Relaxed structures from a DFT study of one HF molecule in densified amorphous SiO2

They can include metastable forms, forms that only their symmetry keeps from distorting, and reference structures, such as a clean host or a free molecule. Many lattices were held, and may come from another functional. Learned potentials proposed many of the starting structures, and made any amorphous part.

A cell of the film with one added HF (1 F, 1 H, 80 O and 40 Si atoms), relaxed in r2SCAN+rVV10:
122
Lattice="11.6575 -0.2439 0.1905 -0.2482 11.7845 -0.1265 0.1936 -0.1264 11.6049" pbc="T T T"
O 1.251 5.753 0.178
O 7.488 7.872 0.216
O 2.817 9.869 0.244
O 4.52 2.771 0.346
Si 7.083 6.288 0.285
Si 1.682 10.99 0.254
Si 10.764 9.236 0.366
O 5.339 9.299 0.6
O 3.527 7.464 0.664
O 5.678 0.533 0.815
O 8.137 5.242 0.919
Si 4.235 6.052 0.944
O -0.103 8.256 0.892
Si 9.717 4.995 0.99
Si 3.849 8.976 1.08
O 10.175 3.462 1.272
O 5.804 6.213 1.297
Si 5.095 1.863 1.545
O 9.821 9.926 1.491
Si 1.601 5.46 1.739
O 0.071 1.558 1.814
O 1.484 11.33 1.819
O 3.207 5.337 1.99
O 1.002 4.003 2.071
O 10.191 6.008 2.17
Si 11.323 2.864 2.253
O 6.29 2.606 2.357
Si 11.236 7.213 2.457
O 3.91 1.574 2.614
O 0.945 6.654 2.646
O 3.672 9.171 2.689
Si 0.748 0.482 2.836
Si 10.022 9.876 3.115
H 2.15 10.422 3.245
O 10.616 8.369 3.444
O 11.053 11.051 3.56
O 10.704 2.945 3.714
Si 6.552 3.311 3.795
O 1.688 1.173 3.948
O 5.655 4.646 3.859
O 4.65 7.106 3.924
O 8.634 10.256 3.855
O 8.136 3.619 3.982
Si 3.264 1.528 4.113
Si 3.709 8.415 4.14
F 1.981 10.422 4.177
O 8.93 1.149 4.388
Si 9.356 2.701 4.533
O 2.232 7.892 4.591
Si 5.036 5.801 4.802
Si 8.174 11.496 4.812
O 3.254 2.924 4.905
O 6.554 11.564 4.875
O 4.229 0.552 5.003
O 6.147 2.338 5.027
O 4.398 9.346 5.285
O 0.998 4.145 5.494
O 3.648 5.317 5.511
Si 5.729 0.87 5.562
Si 2.613 4.088 5.811
O 6.232 6.239 5.81
Si 1.317 7.94 5.916
O 9.879 3.151 5.986
O 11.398 7.28 5.988
O 8.917 6.17 6.172
O 8.865 11.273 6.245
Si 11.317 3.612 6.612
O 1.569 9.41 6.578
Si 4.824 9.317 6.843
Si 7.436 6.183 6.876
Si 10.344 6.426 6.918
O 1.924 6.884 7.003
O 6.412 9.561 7.061
O 5.808 0.878 7.184
O 11.004 5.019 7.322
O 2.673 3.815 7.409
O 4.401 7.855 7.435
O 11.627 2.434 7.649
O 4.224 10.54 7.733
O 7.151 4.892 7.81
O 7.508 7.45 7.849
Si 9.088 11.382 7.828
Si 3.041 7.285 8.125
Si 1.484 9.651 8.184
O 10.885 -0.026 8.305
O 10.028 7.139 8.346
Si 7.294 8.965 8.289
Si 5.104 0.146 8.448
O 8.589 9.949 8.444
O 8.482 0.863 8.544
O -0.053 9.366 8.536
O 1.79 11.121 8.645
O 3.883 1.083 8.949
Si 11.442 1.411 8.87
Si 2.511 4.449 8.877
O 3.269 5.909 8.929
O 2.469 8.58 8.93
Si 7.107 4.389 9.336
O 1.221 1.636 9.383
O 0.985 4.652 9.392
O 8.382 3.423 9.53
Si 10.911 7.888 9.454
Si 2.461 0.65 9.568
O 5.799 3.47 9.634
O 6.513 8.847 9.708
O 6.061 -0.081 9.75
Si 8.775 1.887 9.789
O 0.417 7.152 9.813
O 3.177 3.405 9.913
O 10.38 1.893 10.003
O 7.089 5.649 10.36
Si 0.454 5.702 10.504
Si 4.571 3.603 10.678
O 10.109 8.517 10.725
O 7.922 1.329 11.048
Si 6.871 0.099 11.169
O 2.637 0.353 11.153
O 4.479 5.116 11.182
O 10.58 5.214 11.163
Si 6.847 9.045 11.285
O 0.45 10.374 11.254
O 7.489 10.537 11.373

A cell of the film with one added HF (1 F, 1 H, 80 O and 40 Si atoms), relaxed in r2SCAN+rVV10:
122
Lattice="11.6575 -0.2439 0.1905 -0.2482 11.7845 -0.1265 0.1936 -0.1264 11.6049" pbc="T T T"
O 1.201 5.714 0.189
O 2.766 9.852 0.242
Si 7.045 6.277 0.323
O 7.447 7.866 0.292
Si 1.588 10.933 0.303
O 4.412 2.921 0.419
Si 10.697 9.155 0.413
O 5.258 9.231 0.528
O 5.527 0.632 0.66
O 8.083 5.193 0.931
O 3.414 7.465 0.906
Si 9.66 4.891 1.008
Si 4.169 6.05 0.997
O 11.467 7.91 1.118
Si 3.799 9 1.111
O 10.121 3.349 1.279
O 5.749 6.185 1.32
Si 4.994 1.894 1.525
O 9.786 9.864 1.554
Si 1.548 5.377 1.744
O 1.379 11.202 1.862
O 0.961 3.905 2.033
O 3.156 5.24 1.989
O 11.654 1.221 2.218
O 10.144 5.879 2.204
Si 11.265 2.792 2.303
O 6.204 2.584 2.365
Si 11.166 7.101 2.49
O 3.821 1.535 2.594
O 0.886 6.55 2.684
O 3.785 9.327 2.731
F 5.885 11.024 2.709
Si 0.716 0.322 2.948
H 5.137 10.481 2.903
Si 9.96 9.773 3.18
O 10.505 8.239 3.475
O 10.641 3.044 3.743
O 11.046 10.873 3.692
Si 6.479 3.312 3.787
O 5.59 4.66 3.837
O 8.585 10.221 3.911
O 8.065 3.606 3.978
O 4.457 7.101 3.964
O 1.723 0.885 4.077
Si 3.256 1.417 4.12
Si 3.638 8.491 4.139
O 8.936 1.14 4.362
Si 9.297 2.709 4.54
O 2.059 8.233 4.473
Si 4.942 5.788 4.798
O 3.183 2.819 4.907
Si 8.21 11.5 4.86
O 4.28 0.479 4.977
O 6.086 2.365 5.042
O 6.873 -0.168 5.261
O 4.346 9.37 5.31
O 0.942 4.068 5.466
O 3.58 5.235 5.499
Si 5.722 0.904 5.625
Si 2.55 4 5.796
O 6.152 6.252 5.781
Si 1.211 8.094 5.856
O 9.802 3.131 6.011
O 11.31 7.361 6.002
O 8.858 6.152 6.162
O 9.016 11.284 6.239
Si 11.258 3.597 6.598
O 1.425 9.547 6.57
Si 7.365 6.21 6.848
O 1.942 7.004 6.822
Si 10.284 6.44 6.904
Si 4.777 9.37 6.873
O 6.349 9.653 7.12
O 5.656 1.003 7.242
O 10.997 5.043 7.25
O 2.596 3.764 7.399
O 4.382 7.902 7.465
O 11.57 2.449 7.668
O 4.122 10.597 7.712
O 7.051 4.96 7.826
O 7.472 7.521 7.751
Si 9.114 11.401 7.833
Si 2.977 7.322 8.043
Si 1.369 9.69 8.195
Si 7.275 9.006 8.287
O 10.89 -0.014 8.388
O 9.964 7.097 8.361
O 8.575 9.98 8.439
Si 5.02 0.175 8.478
O 8.479 0.891 8.491
O 11.505 9.102 8.745
O 1.698 11.13 8.729
Si 2.436 4.452 8.845
O 3.159 5.927 8.819
Si 11.407 1.451 8.913
O 2.364 8.582 8.865
O 3.824 1.065 9.099
Si 7.046 4.43 9.346
O 1.183 1.686 9.433
O 0.916 4.647 9.378
O 8.311 3.44 9.483
Si 10.834 7.856 9.477
O 6.058 -0.131 9.692
Si 2.377 0.652 9.664
O 5.74 3.527 9.689
O 6.558 8.811 9.724
Si 8.723 1.91 9.752
O 0.345 7.126 9.838
O 3.13 3.466 9.912
O 10.321 1.945 10.014
O 7.066 5.681 10.381
Si 0.394 5.668 10.521
Si 4.497 3.701 10.708
O 10.031 8.463 10.76
O 7.87 1.329 10.997
Si 6.808 0.11 11.132
O 2.489 0.347 11.248
O 10.531 5.138 11.189
O 4.386 5.242 11.157
Si 6.825 9.035 11.307
O 0.385 10.271 11.273
O 7.404 10.553 11.415

A cell of the film with one added HF (1 F, 1 H, 80 O and 40 Si atoms), relaxed in r2SCAN+rVV10:
122
Lattice="11.7493 -0.0662 -0.1625 -0.0661 11.8733 -0.0341 -0.1629 -0.0379 11.2884" pbc="T T T"
O 8.045 5.251 -0.064
F 5.066 4.905 -0.02
O 3.178 7.364 0.023
Si 1.991 6.299 0.24
O 0.614 7.163 0.374
O 2.334 9.896 0.393
Si 9.551 4.988 0.507
Si 3.497 8.809 0.63
Si 10.335 10.566 0.633
O 0.099 11.147 0.6
O 6.871 7.465 0.674
O 10.37 8.945 0.782
O 6.152 1.743 0.904
H 4.802 4.621 0.852
O 2.155 1.256 1.12
O 10.122 6.321 1.221
Si 11.143 7.571 1.18
O 6.16 11.068 1.226
O 2.218 5.337 1.533
O 9.376 3.804 1.569
O 9.86 11.442 1.921
Si 5.968 0.58 2.067
O 3.611 8.507 2.237
Si 6.901 7.524 2.278
O 11.67 1.617 2.424
O 4.479 4.33 2.457
Si 1.531 1.627 2.551
O 4.489 0.885 2.664
O 6.062 8.84 2.739
Si 2.851 4.516 2.773
O 8.402 7.765 2.845
O 0.061 7.971 2.772
O 6.288 6.16 2.906
Si 10.393 0.763 2.968
O 2.149 3.072 2.971
Si 8.796 3.379 3.006
O 9.144 1.797 3.14
O 7.178 3.678 3.065
Si 5.881 4.646 3.296
O 6.814 0.331 3.443
Si 4.59 9.019 3.422
O 2.034 0.377 3.454
Si 3.602 0.152 3.803
O 4.021 10.488 3.784
O 8.395 10.186 3.953
O 9.627 4.237 4.116
O 2.571 5.381 4.116
Si 8.664 8.612 4.207
Si -0.02 8.26 4.344
O 10.867 0.181 4.418
Si 7.316 11.223 4.569
O 10.193 8.395 4.664
O 5.346 4.459 4.802
O 4.838 8.229 4.837
O 0.941 9.514 4.766
O 0.572 6.969 5.088
O 3.685 0.866 5.258
O 0.419 4.436 5.29
Si 1.478 5.653 5.283
O 7.552 8.094 5.285
Si 10.62 3.991 5.381
O 6.23 10.336 5.424
O 8.101 0.256 5.696
O 10.606 2.43 5.687
Si 11.222 0.957 5.812
Si 6.12 8.735 5.75
O 7.517 4.521 6.154
O 1.068 1.157 6.255
Si 5.904 4.438 6.307
Si 1.578 9.61 6.264
Si 2.615 0.667 6.478
O 2.64 8.423 6.521
O 2.392 10.944 6.622
O 10.053 4.811 6.66
O 2.256 5.858 6.689
O 10.337 0.308 7.025
Si 8.716 0.54 7.14
O 5.309 3.163 7.106
O 5.52 5.784 7.073
Si 8.573 5.082 7.241
O 5.91 8.352 7.31
O 0.301 9.41 7.253
O 8.154 2.033 7.428
O 8.439 6.662 7.573
Si 2.584 7.185 7.564
O 3.33 1.42 7.713
Si 5.454 6.999 8.113
Si 4.182 2.722 8.196
O 3.111 3.95 8.31
O 8.77 9.224 8.386
O 8.057 11.599 8.371
O 3.9 7.124 8.466
O 10.705 7.527 8.542
O 8.216 4.309 8.634
Si 9.12 7.675 8.633
Si 0.235 8.545 8.62
O 1.451 7.506 8.659
Si 8.312 2.706 8.882
O 0.404 3.656 8.946
O 9.828 2.346 9.269
Si 1.944 3.949 9.422
Si 8.288 10.39 9.404
O 6.248 6.681 9.473
O 4.902 2.462 9.619
O 0.318 9.598 9.824
Si 11.041 3.155 9.904
O 7.373 2.101 10.037
O 1.613 0.096 10.117
O 8.649 7.354 10.138
O 5.469 0.061 10.227
O 1.855 5.305 10.249
O 6.95 9.896 10.175
O 2.386 2.678 10.33
Si 5.912 1.607 10.54
O 9.304 10.835 10.586
O 10.47 4.456 10.687
Si 7.301 6.635 10.69
Si 1.043 10.61 10.832
Si 1.48 1.503 10.93
O -0.011 2.129 11.036
Si 5.719 10.546 10.991
O 4.598 9.399 11.123

A cell of the film with one added HF (1 F, 1 H, 80 O and 40 Si atoms), relaxed in r2SCAN+rVV10:
122
Lattice="11.7493 -0.0662 -0.1625 -0.0661 11.8733 -0.0341 -0.1629 -0.0379 11.2884" pbc="T T T"
O 8.04 5.277 -0.06
O 3.187 7.353 0.043
O 4.796 9.429 -0.034
Si 1.991 6.288 0.242
O 0.613 7.154 0.36
O 2.332 9.886 0.438
Si 9.545 4.999 0.519
Si 10.339 10.562 0.618
O 0.101 11.141 0.58
O 6.887 7.487 0.679
Si 3.492 8.796 0.674
O 10.373 8.943 0.782
O 6.148 1.757 0.909
O 2.152 1.269 1.116
O 10.124 6.33 1.231
Si 11.154 7.574 1.175
O 6.268 11.092 1.216
O 2.187 5.314 1.524
O 9.359 3.813 1.575
O 9.86 11.442 1.903
Si 5.985 0.579 2.061
Si 6.896 7.53 2.286
O 3.582 8.461 2.282
O 11.664 1.618 2.421
Si 1.526 1.632 2.548
O 4.465 4.319 2.476
O 4.478 0.819 2.617
O 6.044 8.839 2.748
Si 2.861 4.508 2.758
O 0.084 7.986 2.763
O 6.291 6.158 2.892
O 8.395 7.777 2.855
Si 10.385 0.762 2.953
O 2.142 3.068 2.984
Si 8.776 3.377 3.009
O 9.134 1.794 3.129
O 7.162 3.673 3.065
Si 5.855 4.643 3.277
O 2.023 0.366 3.439
Si 4.576 8.989 3.446
O 6.79 0.352 3.466
Si 3.591 0.123 3.773
O 3.995 10.457 3.808
O 8.378 10.203 3.946
O 9.61 4.226 4.124
O 2.556 5.396 4.089
Si 8.667 8.634 4.207
Si -0.009 8.283 4.332
O 10.854 0.175 4.406
O 10.205 8.435 4.645
Si 7.301 11.233 4.577
O 5.357 4.482 4.806
O 0.953 9.542 4.768
O 4.854 8.213 4.862
O 0.58 6.999 5.091
O 3.684 0.85 5.228
O 0.405 4.464 5.274
Si 1.477 5.669 5.26
O 7.573 8.115 5.303
Si 10.617 3.993 5.379
O 6.224 10.34 5.44
O 8.097 0.262 5.699
O 10.636 2.43 5.682
Si 11.218 0.946 5.797
Si 6.133 8.736 5.768
O 1.072 1.11 6.236
O 7.53 4.5 6.157
Si 5.916 4.437 6.303
Si 1.59 9.604 6.262
Si 2.627 0.675 6.453
O 2.652 8.422 6.516
O 10.055 4.799 6.67
O 2.268 5.858 6.662
O 2.443 10.935 6.665
O 10.337 0.306 7.016
Si 8.718 0.544 7.14
O 5.31 3.164 7.107
O 5.56 5.776 7.096
Si 8.574 5.071 7.247
O 5.919 8.349 7.328
O 0.329 9.436 7.268
O 8.168 2.04 7.428
O 8.433 6.652 7.575
Si 2.59 7.174 7.555
O 3.35 1.407 7.697
Si 5.46 6.994 8.126
Si 4.182 2.725 8.194
H 3.112 10.484 8.168
O 3.093 3.937 8.291
O 8.748 9.23 8.357
O 8.054 11.608 8.371
O 3.901 7.086 8.46
O 10.703 7.546 8.507
O 8.211 4.306 8.646
O 1.438 7.47 8.632
Si 9.121 7.687 8.609
Si 0.252 8.542 8.621
Si 8.306 2.703 8.888
O 0.382 3.673 8.951
F 3.245 9.995 8.973
O 9.816 2.343 9.294
Si 1.929 3.944 9.41
Si 8.271 10.386 9.391
O 6.233 6.674 9.506
O 4.893 2.491 9.634
O 0.328 9.569 9.844
Si 11.028 3.162 9.917
O 7.353 2.09 10.028
O 1.601 0.094 10.117
O 8.663 7.381 10.124
O 6.921 9.896 10.142
O 1.894 5.3 10.242
O 5.432 0.062 10.251
O 2.37 2.663 10.3
Si 5.895 1.603 10.549
O 9.292 10.813 10.576
O 10.459 4.466 10.696
Si 7.325 6.673 10.692
Si 1.068 10.593 10.831
Si 1.467 1.499 10.929
O -0.016 2.142 11.045
Si 5.721 10.545 11.008

A cell of the film with one added HF (1 F, 1 H, 80 O and 40 Si atoms), relaxed in r2SCAN+rVV10:
122
Lattice="11.7493 -0.0662 -0.1625 -0.0661 11.8733 -0.0341 -0.1629 -0.0379 11.2884" pbc="T T T"
O 8.038 5.266 -0.062
O 3.198 7.333 0.063
Si 1.984 6.289 0.266
O 0.616 7.172 0.366
O 2.325 9.869 0.358
Si 9.547 4.985 0.509
Si 3.494 8.801 0.634
Si 10.331 10.552 0.645
O 0.097 11.127 0.613
O 6.868 7.473 0.671
O 10.363 8.934 0.814
O 6.18 1.738 0.909
O 2.15 1.249 1.111
O 10.128 6.314 1.222
Si 11.151 7.563 1.187
O 6.173 11.058 1.234
O 9.36 3.802 1.567
O 2.174 5.331 1.56
O 9.845 11.442 1.919
Si 5.979 0.576 2.065
Si 6.892 7.512 2.279
O 3.595 8.539 2.251
O 11.67 1.605 2.415
Si 1.533 1.62 2.546
O 4.459 4.313 2.474
O 4.502 0.88 2.663
O 6.061 8.832 2.747
Si 2.858 4.502 2.774
O 8.399 7.744 2.838
O 0.084 7.953 2.774
O 6.277 6.151 2.894
Si 10.387 0.765 2.959
O 2.137 3.062 2.975
Si 8.781 3.382 3.008
O 9.14 1.8 3.137
O 7.165 3.673 3.064
Si 5.85 4.632 3.277
O 6.821 0.317 3.449
O 2.044 0.366 3.443
Si 4.59 9.026 3.427
Si 3.61 0.161 3.807
O 4.051 10.5 3.819
O 8.396 10.159 3.939
O 9.617 4.243 4.114
O 2.567 5.367 4.123
Si 8.678 8.587 4.194
Si -0.001 8.255 4.344
O 10.855 0.172 4.407
Si 7.348 11.213 4.557
O 10.205 8.387 4.65
O 5.349 4.467 4.803
O 4.846 8.228 4.841
O 0.954 9.516 4.763
O 0.583 6.972 5.103
O 3.688 0.885 5.258
O 0.41 4.443 5.303
Si 1.481 5.649 5.289
O 7.567 8.075 5.279
Si 10.611 3.992 5.379
O 6.26 10.321 5.454
O 8.116 0.227 5.703
O 10.6 2.427 5.664
Si 11.226 0.958 5.791
Si 6.136 8.693 5.751
O 1.07 1.157 6.217
O 7.512 4.512 6.155
Si 5.899 4.43 6.304
Si 1.589 9.623 6.262
Si 2.617 0.686 6.479
O 2.65 8.434 6.527
O 2.399 10.959 6.616
O 10.043 4.799 6.667
O 2.259 5.864 6.696
H 5.659 11.252 6.673
O 10.356 0.313 7.014
Si 8.738 0.543 7.142
O 5.303 3.162 7.114
O 5.522 5.776 7.084
Si 8.563 5.069 7.246
O 0.31 9.422 7.246
O 5.928 8.335 7.313
O 8.166 2.034 7.409
F 5.395 11.77 7.426
O 8.422 6.65 7.579
Si 2.585 7.193 7.568
O 3.251 1.488 7.72
Si 5.455 6.987 8.122
Si 4.176 2.733 8.207
O 3.134 3.99 8.344
O 8.745 9.223 8.37
O 8.117 11.616 8.391
O 3.902 7.132 8.472
O 10.699 7.53 8.502
O 8.198 4.299 8.64
Si 9.117 7.678 8.614
Si 0.231 8.551 8.609
O 1.453 7.519 8.663
Si 8.304 2.693 8.872
O 0.399 3.671 8.946
O 9.822 2.347 9.264
Si 1.94 3.952 9.425
Si 8.288 10.389 9.404
O 6.234 6.661 9.496
O 4.899 2.493 9.643
O 0.28 9.598 9.819
Si 11.034 3.156 9.9
O 7.363 2.076 10.019
O 1.589 0.088 10.111
O 8.66 7.372 10.129
O 6.934 9.915 10.159
O 5.416 0.066 10.267
O 2.374 2.668 10.317
O 1.865 5.3 10.27
Si 5.903 1.599 10.543
O 9.304 10.801 10.596
O 10.457 4.455 10.683
Si 7.32 6.659 10.689
Si 1.026 10.601 10.824
Si 1.469 1.497 10.924
O -0.019 2.131 11.031
Si 5.707 10.548 10.996
O 4.602 9.385 11.138

A cell of the film with one added HF (1 F, 1 H, 80 O and 40 Si atoms), relaxed in r2SCAN+rVV10:
122
Lattice="11.7493 -0.0662 -0.1625 -0.0661 11.8733 -0.0341 -0.1629 -0.0379 11.2884" pbc="T T T"
O 8.043 5.263 -0.07
O 3.195 7.363 0.005
Si 1.998 6.302 0.208
O 0.618 7.163 0.337
O 2.318 9.879 0.4
Si 9.548 4.987 0.514
Si 3.493 8.807 0.634
Si 10.34 10.563 0.634
O 0.095 11.154 0.576
O 6.84 7.444 0.675
O 10.387 8.942 0.775
O 6.182 1.746 0.929
O 2.159 1.25 1.149
O 10.132 6.324 1.211
Si 11.162 7.568 1.166
O 6.17 11.078 1.238
O 2.203 5.32 1.474
O 9.355 3.808 1.576
O 9.879 11.427 1.934
Si 5.971 0.585 2.088
O 3.602 8.486 2.237
Si 6.889 7.506 2.284
O 11.671 1.615 2.432
O 4.456 4.339 2.482
Si 1.535 1.655 2.576
O 4.488 0.886 2.671
Si 2.851 4.544 2.743
O 6.051 8.826 2.735
O 8.396 7.773 2.826
O 0.089 7.966 2.756
O 6.304 6.141 2.923
Si 10.399 0.758 2.978
O 2.116 3.116 2.955
Si 8.758 3.357 3.001
O 7.143 3.642 3.042
O 9.137 1.78 3.128
Si 5.85 4.624 3.286
Si 4.58 9.006 3.42
O 6.802 0.339 3.47
O 2.045 0.424 3.501
Si 3.613 0.152 3.82
O 4.012 10.479 3.762
O 8.374 10.195 3.94
O 2.526 5.491 4.028
O 9.555 4.21 4.133
Si 8.66 8.624 4.185
Si -0.012 8.299 4.321
O 10.874 0.188 4.434
O 10.197 8.436 4.62
Si 7.306 11.222 4.586
O 0.951 9.557 4.742
O 5.37 4.432 4.816
O 4.839 8.223 4.838
O 0.572 7.037 5.114
O 0.35 4.52 5.178
Si 1.451 5.692 5.216
O 3.741 0.807 5.294
O 7.561 8.096 5.274
Si 10.598 4.002 5.359
O 6.227 10.327 5.442
O 8.102 0.246 5.711
O 10.668 2.447 5.693
Si 6.124 8.722 5.748
Si 11.249 0.959 5.827
F 2.74 3.354 5.835
O 7.529 4.506 6.178
Si 1.586 9.617 6.245
O 1.089 1.107 6.305
Si 5.919 4.401 6.316
Si 2.652 0.651 6.502
O 2.632 8.407 6.488
O 2.424 10.921 6.644
H 2.715 3.841 6.661
O 10.059 4.814 6.659
O 2.223 5.839 6.654
O 10.344 0.323 7.034
Si 8.726 0.547 7.147
O 5.509 5.735 7.094
O 5.352 3.13 7.157
O 0.298 9.414 7.222
Si 8.585 5.08 7.252
O 5.917 8.312 7.305
O 8.173 2.044 7.429
Si 2.563 7.174 7.53
O 8.432 6.66 7.581
O 3.39 1.349 7.771
Si 5.442 6.968 8.108
Si 4.223 2.666 8.229
O 3.102 3.889 8.292
O 3.88 7.095 8.434
O 8.744 9.241 8.372
O 8.061 11.621 8.387
O 10.692 7.556 8.54
O 1.433 7.5 8.625
Si 9.108 7.695 8.623
Si 0.233 8.558 8.594
O 8.246 4.31 8.653
Si 8.325 2.705 8.888
O 0.402 3.647 8.961
O 9.832 2.324 9.293
Si 1.938 3.932 9.433
Si 8.277 10.4 9.407
O 6.211 6.646 9.493
O 4.905 2.514 9.69
O 0.341 9.615 9.793
Si 11.04 3.14 9.925
O 7.373 2.107 10.038
O 1.641 0.104 10.133
O 8.628 7.388 10.13
O 5.461 0.081 10.244
O 1.909 5.323 10.196
O 6.934 9.909 10.173
O 2.392 2.685 10.357
Si 5.926 1.615 10.573
O 9.293 10.826 10.595
O 10.468 4.445 10.698
Si 7.301 6.65 10.685
Si 1.05 10.613 10.824
Si 1.493 1.5 10.96
Si 5.714 10.561 11.005
O 0.001 2.126 11.054
O 4.589 9.418 11.137

A cell of the film with one added HF (1 F, 1 H, 80 O and 40 Si atoms), relaxed in r2SCAN+rVV10:
122
Lattice="11.7493 -0.0662 -0.1625 -0.0661 11.8733 -0.0341 -0.1629 -0.0379 11.2884" pbc="T T T"
O 8.107 5.315 -0.09
H 6.786 4.5 0.112
O 3.234 7.307 0.051
F 5.845 4.32 0.176
Si 2.025 6.261 0.263
O 0.656 7.151 0.372
O 2.345 9.834 0.375
Si 9.608 4.983 0.521
Si 3.529 8.773 0.625
Si 10.358 10.543 0.638
O 0.123 11.126 0.611
O 6.972 7.529 0.681
O 10.409 8.925 0.814
O 6.202 1.678 0.906
O 2.171 1.259 1.124
O 10.17 6.31 1.233
Si 11.2 7.558 1.194
O 6.199 11.009 1.219
O 9.332 3.808 1.563
O 2.194 5.304 1.559
O 9.859 11.424 1.912
Si 5.99 0.523 2.055
O 3.647 8.497 2.236
Si 6.936 7.518 2.292
O 11.668 1.589 2.409
O 4.447 4.274 2.537
O 4.498 0.81 2.621
Si 1.532 1.61 2.554
Si 2.854 4.486 2.796
O 6.301 6.136 2.83
O 0.112 7.933 2.792
O 6.094 8.826 2.762
O 8.432 7.735 2.88
Si 10.391 0.746 2.959
O 2.117 3.052 3.003
Si 8.782 3.366 3.016
O 9.145 1.785 3.127
O 7.171 3.661 3.081
Si 5.857 4.635 3.268
O 2.036 0.34 3.435
O 6.823 0.296 3.442
Si 4.613 8.997 3.433
Si 3.607 0.12 3.78
O 4.026 10.455 3.813
O 8.417 10.172 3.966
O 9.644 4.213 4.113
O 2.558 5.373 4.131
Si 8.696 8.602 4.228
O 10.862 0.16 4.41
Si 0.015 8.241 4.361
Si 7.328 11.203 4.576
O 10.23 8.404 4.673
O 5.393 4.547 4.814
O 4.869 8.198 4.844
O 0.995 9.487 4.763
O 0.573 6.954 5.135
O 3.694 0.878 5.215
O 0.431 4.415 5.31
Si 1.485 5.637 5.308
O 7.585 8.084 5.309
Si 10.633 3.968 5.384
O 6.245 10.316 5.431
O 8.101 0.247 5.702
O 10.618 2.406 5.688
Si 11.229 0.929 5.804
Si 6.144 8.717 5.757
O 1.077 1.109 6.24
O 7.559 4.488 6.158
Si 5.943 4.435 6.306
Si 1.645 9.596 6.253
Si 2.638 0.656 6.442
O 2.691 8.399 6.53
O 2.469 10.928 6.584
O 10.077 4.789 6.668
O 2.263 5.843 6.718
O 10.343 0.286 7.02
Si 8.725 0.53 7.142
O 5.327 3.147 7.073
O 5.603 5.75 7.147
Si 8.599 5.064 7.246
O 5.931 8.343 7.318
O 0.374 9.436 7.254
O 8.165 2.022 7.435
O 8.462 6.646 7.575
Si 2.62 7.169 7.582
O 3.342 1.412 7.678
Si 5.496 6.996 8.135
Si 4.209 2.699 8.169
O 3.147 3.934 8.309
O 8.802 9.228 8.343
O 10.755 7.524 8.449
O 8.075 11.597 8.385
O 3.939 7.091 8.482
O 8.241 4.302 8.647
Si 9.178 7.684 8.581
Si 0.281 8.555 8.607
O 1.505 7.529 8.686
Si 8.333 2.697 8.884
O 0.431 3.653 8.945
O 9.852 2.339 9.261
Si 1.977 3.925 9.418
Si 8.314 10.37 9.392
O 6.301 6.739 9.508
O 4.928 2.407 9.583
O 0.299 9.589 9.829
Si 11.073 3.133 9.897
O 1.646 0.061 10.129
O 7.396 2.121 10.056
O 8.758 7.395 10.115
O 5.519 0.034 10.222
O 6.978 9.853 10.153
O 2.411 2.641 10.308
O 1.907 5.275 10.261
Si 5.935 1.592 10.544
O 9.332 10.789 10.582
O 10.507 4.428 10.702
Si 7.396 6.745 10.68
Si 1.059 10.581 10.837
Si 1.509 1.477 10.927
O 0.013 2.097 11.017
Si 5.752 10.513 10.978
O 4.618 9.372 11.103
